Relaxed crystal structures

CaP (P-62m), relaxed in PBE:
{"group": "P-62m", "cell": {"a": 7.658, "c": 5.712}, "sites": [["Ca", "3f", 0.3094, 0, 0], ["Ca", "3g", 0.6438, 0, 0.5], ["P", "2e", 0, 0, 0.3023], ["P", "4h", "1/3", "2/3", 0.2027]]}

Ca2ScTe3 (P63/mcm), relaxed in PBE:
{"group": "P6_3/mcm", "cell": {"a": 7.593, "c": 7.287}, "sites": [["Ca", "4d", "1/3", "2/3", 0], ["Sc", "2b", 0, 0, 0], ["Te", "6g", 0.316, 0, 0.25]]}

LaP (P63/mmc), no spin, relaxed in PBE:
{"group": "P6_3/mmc", "cell": {"a": 4.214, "c": 7.418}, "sites": [["La", "2a", 0, 0, 0], ["P", "2c", "1/3", "2/3", 0.25]]}

Sr3AsTe2 (P63/mcm), relaxed in PBE:
{"group": "P6_3/mcm", "cell": {"a": 8.181, "c": 7.487}, "sites": [["Sr", "6g", 0.3114, 0, 0.25], ["As", "2b", 0, 0, 0], ["Te", "4d", "1/3", "2/3", 0]]}

Sr3SbTe2 (P63/mcm), no spin, relaxed in PBE:
{"group": "P6_3/mcm", "cell": {"a": 8.332, "c": 7.66}, "sites": [["Sr", "6g", 0.3361, 0, 0.25], ["Sb", "2b", 0, 0, 0], ["Te", "4d", "1/3", "2/3", 0]]}

CaTe (P63/mmc), no spin, relaxed in PBE:
{"group": "P6_3/mmc", "cell": {"a": 4.392, "c": 7.967}, "sites": [["Te", "2a", 0, 0, 0], ["Ca", "2c", "1/3", "2/3", 0.25]]}

LaP (P63/mmc), relaxed in PBE:
{"group": "P6_3/mmc", "cell": {"a": 4.173, "c": 7.253}, "sites": [["La", "2c", "1/3", "2/3", 0.25], ["P", "2a", 0, 0, 0]]}
